Relaxed structures from a DFT study of the reaction C (second layer) + Ge (top layer) → C (top layer) + Ge (second layer) (direct exchange between the top two layers; the two bonded atoms swap places directly, with no adatom or vacancy to help) on clean Si(001)-2×1, with its top layer of Ge

They can include metastable forms and reference structures, such as a clean host or a free molecule. Learned potentials proposed many of the starting structures, and made any amorphous part.

A slab (CGe16H32Si95), relaxed in r2SCAN+rVV10 with the first 64 atoms held:
144
Lattice="15.3748 0 0 0 15.3748 0 0 0 22.5" pbc="T T F"
H 1.922 0.789 6
H 5.766 0.789 6
H 9.609 0.789 6
H 13.453 0.789 6
H 1.922 3.055 6
H 5.766 3.055 6
H 9.609 3.055 6
H 13.453 3.055 6
H 1.922 4.633 6
H 5.766 4.633 6
H 9.609 4.633 6
H 13.453 4.633 6
H 1.922 6.899 6
H 5.766 6.899 6
H 9.609 6.899 6
H 13.453 6.899 6
H 1.922 8.476 6
H 5.766 8.476 6
H 9.609 8.476 6
H 13.453 8.476 6
H 1.922 10.742 6
H 5.766 10.742 6
H 9.609 10.742 6
H 13.453 10.742 6
H 1.922 12.32 6
H 5.766 12.32 6
H 9.609 12.32 6
H 13.453 12.32 6
H 1.922 14.586 6
H 5.766 14.586 6
H 9.609 14.586 6
H 13.453 14.586 6
Si 1.922 1.922 6.968
Si 5.766 1.922 6.968
Si 9.609 1.922 6.968
Si 13.453 1.922 6.968
Si 1.922 5.766 6.968
Si 5.766 5.766 6.968
Si 9.609 5.766 6.968
Si 13.453 5.766 6.968
Si 1.922 9.609 6.968
Si 5.766 9.609 6.968
Si 9.609 9.609 6.968
Si 13.453 9.609 6.968
Si 1.922 13.453 6.968
Si 5.766 13.453 6.968
Si 9.609 13.453 6.968
Si 13.453 13.453 6.968
Si 0 1.922 8.327
Si 3.844 1.922 8.327
Si 7.687 1.922 8.327
Si 11.531 1.922 8.327
Si 0 5.766 8.327
Si 3.844 5.766 8.327
Si 7.687 5.766 8.327
Si 11.531 5.766 8.327
Si 0 9.609 8.327
Si 3.844 9.609 8.327
Si 7.687 9.609 8.327
Si 11.531 9.609 8.327
Si 0 13.453 8.327
Si 3.844 13.453 8.327
Si 7.687 13.453 8.327
Si 11.531 13.453 8.327
Si 7.628 -0.001 9.68
Si 11.53 0.007 9.694
Si 15.308 0.002 9.689
Si 0.003 3.847 9.688
Si 7.682 3.837 9.668
Si 3.911 3.85 9.686
Si 11.584 3.851 9.688
Si 3.882 7.671 9.699
Si 7.633 7.699 9.663
Si 11.537 7.681 9.695
Si 15.337 7.684 9.687
Si 3.887 11.532 9.677
Si 7.674 11.533 9.68
Si 11.583 11.531 9.685
Si 15.354 11.531 9.686
Si 3.841 15.368 9.676
Si 9.564 0.034 10.977
Si 1.968 3.846 10.97
Si 9.626 3.902 10.962
Si 1.919 7.669 10.969
Si 9.556 7.723 10.959
Si 1.94 11.526 10.96
Si 9.631 11.563 10.961
Si 1.886 15.367 10.961
Si 13.412 0.013 11.137
Si 5.818 3.845 11.113
Si 13.488 3.843 11.111
Si 5.787 7.641 11.138
Si 13.434 7.691 11.114
Si 5.783 11.526 11.099
Si 13.472 11.53 11.13
Si 5.725 15.343 11.097
Si 1.908 1.915 12.291
Si 9.575 1.98 12.304
Si 2.032 5.758 12.329
Si 9.418 5.826 12.317
Si 1.927 9.601 12.289
Si 9.603 9.645 12.299
Si 1.911 13.445 12.3
Si 9.597 13.482 12.301
Si 5.726 1.893 12.458
Si 13.429 1.945 12.538
Si 13.466 5.764 12.49
Si 5.754 9.599 12.471
Si 13.453 9.601 12.529
Si 5.757 13.431 12.509
Si 13.44 13.457 12.525
Si 6.093 5.722 12.558
C 7.838 5.677 13.426
Si 11.406 5.676 13.706
Si 7.717 9.344 13.745
Si 0.07 1.803 13.796
Si 7.674 1.793 13.763
Si 3.761 2.025 13.771
Si 11.408 2.107 13.806
Si 3.975 5.622 13.805
Si 0.116 5.89 13.785
Si 0.089 9.469 13.789
Si 3.777 9.718 13.767
Si 11.446 9.748 13.805
Si 3.764 13.302 13.789
Si 11.438 13.346 13.799
Si 7.756 13.502 13.785
Si 0.065 13.58 13.799
Ge 8.451 3.987 14.324
Ge 10.575 0.034 14.593
Ge 0.973 3.847 14.599
Ge 2.994 7.639 14.585
Ge 10.549 7.675 14.554
Ge 8.597 11.388 14.614
Ge 0.937 11.526 14.598
Ge 2.905 15.354 14.597
Ge 8.049 7.198 14.986
Ge 10.791 3.961 15.337
Ge 0.523 0.003 15.404
Ge 3.37 3.826 15.384
Ge 0.595 7.675 15.395
Ge 3.323 11.504 15.397
Ge 10.982 11.535 15.404
Ge 8.189 15.366 15.38

A slab (CGe16H32Si95), relaxed in r2SCAN+rVV10 with the first 64 atoms held:
144
Lattice="15.3748 0 0 0 15.3748 0 0 0 22.5" pbc="T T F"
H 1.922 0.789 6
H 5.766 0.789 6
H 9.609 0.789 6
H 13.453 0.789 6
H 1.922 3.055 6
H 5.766 3.055 6
H 9.609 3.055 6
H 13.453 3.055 6
H 1.922 4.633 6
H 5.766 4.633 6
H 9.609 4.633 6
H 13.453 4.633 6
H 1.922 6.899 6
H 5.766 6.899 6
H 9.609 6.899 6
H 13.453 6.899 6
H 1.922 8.476 6
H 5.766 8.476 6
H 9.609 8.476 6
H 13.453 8.476 6
H 1.922 10.742 6
H 5.766 10.742 6
H 9.609 10.742 6
H 13.453 10.742 6
H 1.922 12.32 6
H 5.766 12.32 6
H 9.609 12.32 6
H 13.453 12.32 6
H 1.922 14.586 6
H 5.766 14.586 6
H 9.609 14.586 6
H 13.453 14.586 6
Si 1.922 1.922 6.968
Si 5.766 1.922 6.968
Si 9.609 1.922 6.968
Si 13.453 1.922 6.968
Si 1.922 5.766 6.968
Si 5.766 5.766 6.968
Si 9.609 5.766 6.968
Si 13.453 5.766 6.968
Si 1.922 9.609 6.968
Si 5.766 9.609 6.968
Si 9.609 9.609 6.968
Si 13.453 9.609 6.968
Si 1.922 13.453 6.968
Si 5.766 13.453 6.968
Si 9.609 13.453 6.968
Si 13.453 13.453 6.968
Si 0 1.922 8.327
Si 3.844 1.922 8.327
Si 7.687 1.922 8.327
Si 11.531 1.922 8.327
Si 0 5.766 8.327
Si 3.844 5.766 8.327
Si 7.687 5.766 8.327
Si 11.531 5.766 8.327
Si 0 9.609 8.327
Si 3.844 9.609 8.327
Si 7.687 9.609 8.327
Si 11.531 9.609 8.327
Si 0 13.453 8.327
Si 3.844 13.453 8.327
Si 7.687 13.453 8.327
Si 11.531 13.453 8.327
Si 3.901 0 9.688
Si 7.681 0 9.693
Si 11.576 0 9.694
Si 15.361 0 9.688
Si 3.869 3.848 9.695
Si 7.628 3.839 9.679
Si 11.55 3.837 9.675
Si 15.324 3.845 9.688
Si 3.88 7.689 9.673
Si 7.663 7.687 9.674
Si 11.58 7.688 9.67
Si 15.359 7.687 9.686
Si 3.875 11.524 9.698
Si 7.628 11.536 9.677
Si 11.551 11.537 9.675
Si 15.328 11.53 9.688
Si 9.586 3.803 10.931
Si 9.632 7.69 10.928
Si 9.585 11.574 10.928
Si 1.948 0 10.964
Si 9.633 0.003 10.994
Si 1.901 3.844 10.964
Si 1.94 7.688 10.968
Si 1.906 11.529 10.965
Si 5.799 0 11.132
Si 13.474 -0.001 11.128
Si 13.422 3.845 11.127
Si 5.756 3.863 11.149
Si 5.765 7.693 11.097
Si 13.466 7.687 11.114
Si 13.426 11.533 11.123
Si 5.764 11.503 11.155
Si 9.582 5.739 12.2
Si 9.575 9.642 12.205
Si 1.924 1.922 12.301
Si 9.602 1.93 12.329
Si 1.908 5.764 12.303
Si 1.925 9.61 12.306
Si 9.6 13.448 12.325
Si 1.925 13.452 12.3
Si 5.774 1.929 12.529
Si 13.451 1.923 12.526
Si 5.759 5.813 12.529
Si 13.452 5.779 12.523
Si 13.463 9.6 12.515
Si 5.773 13.444 12.525
Si 13.45 13.449 12.53
Si 5.808 9.559 12.554
Si 11.396 5.771 13.713
Si 11.409 9.61 13.703
Si 3.772 1.796 13.795
Si 11.462 1.779 13.82
Si 0.077 2.049 13.796
Si 7.757 2.089 13.831
Si 0.067 5.634 13.803
Si 3.757 5.906 13.793
Ge 7.821 5.922 13.816
Si 7.861 9.426 13.794
Si 3.782 9.468 13.797
Si 0.077 9.738 13.801
Si 0.078 13.319 13.796
Si 7.753 13.264 13.826
Si 3.773 13.577 13.794
Si 11.455 13.592 13.82
C 8.512 7.729 14.281
Ge 2.91 3.849 14.603
Ge 0.931 7.685 14.612
Ge 2.922 11.521 14.604
Ge 10.517 11.588 14.643
Ge 0.939 15.372 14.604
Ge 8.609 15.361 14.631
Ge 10.527 3.779 14.651
Ge 10.365 7.701 14.69
Ge 3.32 -0.001 15.406
Ge 0.527 3.839 15.412
Ge 8.161 3.961 15.442
Ge 3.305 7.687 15.416
Ge 8.145 11.356 15.381
Ge 0.537 11.53 15.412
Ge 10.999 15.373 15.421

A slab (CGe16H32Si95), relaxed in r2SCAN+rVV10 with the first 64 atoms held:
144
Lattice="15.3748 0 0 0 15.3748 0 0 0 22.5" pbc="T T F"
H 1.922 0.789 6
H 5.766 0.789 6
H 9.609 0.789 6
H 13.453 0.789 6
H 1.922 3.055 6
H 5.766 3.055 6
H 9.609 3.055 6
H 13.453 3.055 6
H 1.922 4.633 6
H 5.766 4.633 6
H 9.609 4.633 6
H 13.453 4.633 6
H 1.922 6.899 6
H 5.766 6.899 6
H 9.609 6.899 6
H 13.453 6.899 6
H 1.922 8.476 6
H 5.766 8.476 6
H 9.609 8.476 6
H 13.453 8.476 6
H 1.922 10.742 6
H 5.766 10.742 6
H 9.609 10.742 6
H 13.453 10.742 6
H 1.922 12.32 6
H 5.766 12.32 6
H 9.609 12.32 6
H 13.453 12.32 6
H 1.922 14.586 6
H 5.766 14.586 6
H 9.609 14.586 6
H 13.453 14.586 6
Si 1.922 1.922 6.968
Si 5.766 1.922 6.968
Si 9.609 1.922 6.968
Si 13.453 1.922 6.968
Si 1.922 5.766 6.968
Si 5.766 5.766 6.968
Si 9.609 5.766 6.968
Si 13.453 5.766 6.968
Si 1.922 9.609 6.968
Si 5.766 9.609 6.968
Si 9.609 9.609 6.968
Si 13.453 9.609 6.968
Si 1.922 13.453 6.968
Si 5.766 13.453 6.968
Si 9.609 13.453 6.968
Si 13.453 13.453 6.968
Si 0 1.922 8.327
Si 3.844 1.922 8.327
Si 7.687 1.922 8.327
Si 11.531 1.922 8.327
Si 0 5.766 8.327
Si 3.844 5.766 8.327
Si 7.687 5.766 8.327
Si 11.531 5.766 8.327
Si 0 9.609 8.327
Si 3.844 9.609 8.327
Si 7.687 9.609 8.327
Si 11.531 9.609 8.327
Si 0 13.453 8.327
Si 3.844 13.453 8.327
Si 7.687 13.453 8.327
Si 11.531 13.453 8.327
Si 3.907 0.007 9.695
Si 15.362 0.003 9.691
Si 3.839 3.842 9.677
Si 7.638 3.844 9.682
Si 11.536 3.842 9.683
Si 15.31 3.843 9.689
Si 3.898 7.683 9.692
Si 7.661 7.692 9.672
Si 11.595 7.691 9.674
Si 15.355 7.684 9.69
Si 3.868 11.531 9.69
Si 7.647 11.531 9.691
Si 11.545 11.53 9.688
Si 15.328 11.531 9.684
Si 7.664 15.37 9.671
Si 11.599 15.371 9.671
Si 9.63 7.737 10.91
Si 9.635 15.318 10.904
Si 1.95 0.002 10.966
Si 1.886 3.843 10.967
Si 9.582 3.836 10.969
Si 1.943 7.686 10.965
Si 1.905 11.532 10.963
Si 9.594 11.527 10.983
Si 5.809 0.023 11.146
Si 13.476 0.008 11.134
Si 5.726 3.84 11.095
Si 13.412 3.842 11.132
Si 5.799 7.68 11.138
Si 13.471 7.675 11.137
Si 5.757 11.534 11.132
Si 13.433 11.531 11.118
Si 9.629 1.841 12.226
Si 9.638 5.83 12.217
Si 1.922 1.923 12.306
Si 1.904 5.765 12.304
Si 1.927 9.609 12.299
Si 9.622 9.602 12.307
Si 1.931 13.453 12.302
Si 9.624 13.454 12.299
Si 13.426 1.93 12.546
Si 5.789 1.971 12.546
Si 5.73 5.73 12.514
Si 5.78 9.604 12.528
Si 13.454 9.609 12.515
Si 5.784 13.468 12.526
Si 13.456 13.452 12.517
Si 13.419 5.75 12.551
Si 3.774 1.81 13.8
Si 11.396 1.755 13.8
Si 0.067 2.046 13.799
Si 7.837 2.202 13.778
Ge 7.788 5.521 13.79
Si 0.057 5.63 13.805
Si 3.748 5.894 13.802
Si 11.387 5.92 13.799
Si 3.775 9.485 13.791
Si 11.467 9.471 13.8
Si 0.078 9.735 13.788
Si 7.786 9.682 13.801
Si 0.079 13.32 13.792
Si 7.792 13.419 13.789
Si 3.782 13.592 13.795
Si 11.464 13.594 13.796
C 8.529 3.81 14.36
Ge 10.42 3.832 14.484
Ge 2.886 3.847 14.616
Ge 0.928 7.682 14.605
Ge 2.919 11.539 14.602
Ge 10.604 11.534 14.58
Ge 0.936 15.372 14.605
Ge 8.631 0.122 14.694
Ge 8.649 7.623 14.726
Ge 3.322 0.008 15.406
Ge 0.51 3.837 15.417
Ge 3.313 7.695 15.408
Ge 0.535 11.527 15.404
Ge 8.232 11.553 15.375
Ge 11.066 7.693 15.452
Ge 11.041 15.366 15.452

A slab (CGe16H32Si95), relaxed in r2SCAN+rVV10 with the first 64 atoms held:
144
Lattice="15.3748 0 0 0 15.3748 0 0 0 22.5" pbc="T T F"
H 1.922 0.789 6
H 5.766 0.789 6
H 9.609 0.789 6
H 13.453 0.789 6
H 1.922 3.055 6
H 5.766 3.055 6
H 9.609 3.055 6
H 13.453 3.055 6
H 1.922 4.633 6
H 5.766 4.633 6
H 9.609 4.633 6
H 13.453 4.633 6
H 1.922 6.899 6
H 5.766 6.899 6
H 9.609 6.899 6
H 13.453 6.899 6
H 1.922 8.476 6
H 5.766 8.476 6
H 9.609 8.476 6
H 13.453 8.476 6
H 1.922 10.742 6
H 5.766 10.742 6
H 9.609 10.742 6
H 13.453 10.742 6
H 1.922 12.32 6
H 5.766 12.32 6
H 9.609 12.32 6
H 13.453 12.32 6
H 1.922 14.586 6
H 5.766 14.586 6
H 9.609 14.586 6
H 13.453 14.586 6
Si 1.922 1.922 6.968
Si 5.766 1.922 6.968
Si 9.609 1.922 6.968
Si 13.453 1.922 6.968
Si 1.922 5.766 6.968
Si 5.766 5.766 6.968
Si 9.609 5.766 6.968
Si 13.453 5.766 6.968
Si 1.922 9.609 6.968
Si 5.766 9.609 6.968
Si 9.609 9.609 6.968
Si 13.453 9.609 6.968
Si 1.922 13.453 6.968
Si 5.766 13.453 6.968
Si 9.609 13.453 6.968
Si 13.453 13.453 6.968
Si 0 1.922 8.327
Si 3.844 1.922 8.327
Si 7.687 1.922 8.327
Si 11.531 1.922 8.327
Si 0 5.766 8.327
Si 3.844 5.766 8.327
Si 7.687 5.766 8.327
Si 11.531 5.766 8.327
Si 0 9.609 8.327
Si 3.844 9.609 8.327
Si 7.687 9.609 8.327
Si 11.531 9.609 8.327
Si 0 13.453 8.327
Si 3.844 13.453 8.327
Si 7.687 13.453 8.327
Si 11.531 13.453 8.327
Si 3.887 -0.001 9.677
Si 11.583 0 9.685
Si 15.354 0 9.686
Si 7.633 3.833 9.663
Si 11.537 3.849 9.695
Si 15.337 3.847 9.687
Si 3.882 3.86 9.699
Si 0.004 7.684 9.688
Si 3.911 7.681 9.686
Si 7.683 7.694 9.669
Si 11.585 7.679 9.688
Si 3.841 11.538 9.676
Si 7.628 11.532 9.68
Si 11.53 11.524 9.694
Si 15.307 11.53 9.688
Si 7.674 15.373 9.68
Si 1.94 0.006 10.96
Si 9.556 3.805 10.96
Si 1.918 3.863 10.969
Si 9.626 7.626 10.962
Si 1.969 7.685 10.971
Si 1.886 11.54 10.961
Si 9.564 11.495 10.977
Si 9.632 15.34 10.96
Si 5.783 0.006 11.099
Si 13.472 0 11.13
Si 13.434 3.84 11.114
Si 5.786 3.89 11.138
Si 5.818 7.687 11.113
Si 13.488 7.688 11.111
Si 13.412 11.518 11.137
Si 5.725 11.564 11.097
Si 1.926 1.931 12.289
Si 9.604 1.881 12.3
Si 9.418 5.701 12.319
Si 2.031 5.773 12.33
Si 9.575 9.549 12.304
Si 1.908 9.617 12.291
Si 9.596 13.422 12.302
Si 1.911 13.462 12.302
Si 5.754 1.932 12.47
Si 13.452 1.93 12.528
Si 13.466 5.767 12.491
Si 5.725 9.639 12.457
Si 13.43 9.586 12.538
Si 13.439 13.448 12.526
Si 5.757 13.476 12.51
Si 6.093 5.81 12.559
C 7.838 5.854 13.427
Si 7.716 2.187 13.746
Si 11.408 5.86 13.709
Si 3.777 1.817 13.766
Si 11.446 1.789 13.804
Si 0.088 2.057 13.788
Si 0.116 5.637 13.788
Si 3.975 5.914 13.807
Si 11.408 9.43 13.805
Si 3.762 9.511 13.77
Si 0.071 9.723 13.796
Si 7.673 9.739 13.763
Si 0.064 13.322 13.801
Si 7.756 13.406 13.785
Si 3.765 13.609 13.79
Si 11.437 13.567 13.8
Ge 8.451 7.545 14.322
Ge 0.937 0 14.598
Ge 8.598 0.146 14.614
Ge 2.994 3.896 14.585
Ge 10.549 3.862 14.555
Ge 0.973 7.679 14.599
Ge 10.574 11.503 14.593
Ge 2.907 11.556 14.598
Ge 8.049 4.333 14.986
Ge 10.791 7.576 15.336
Ge 3.322 0.031 15.397
Ge 10.982 0.002 15.406
Ge 0.596 3.851 15.397
Ge 3.369 7.71 15.383
Ge 0.524 11.524 15.405
Ge 8.189 11.541 15.38
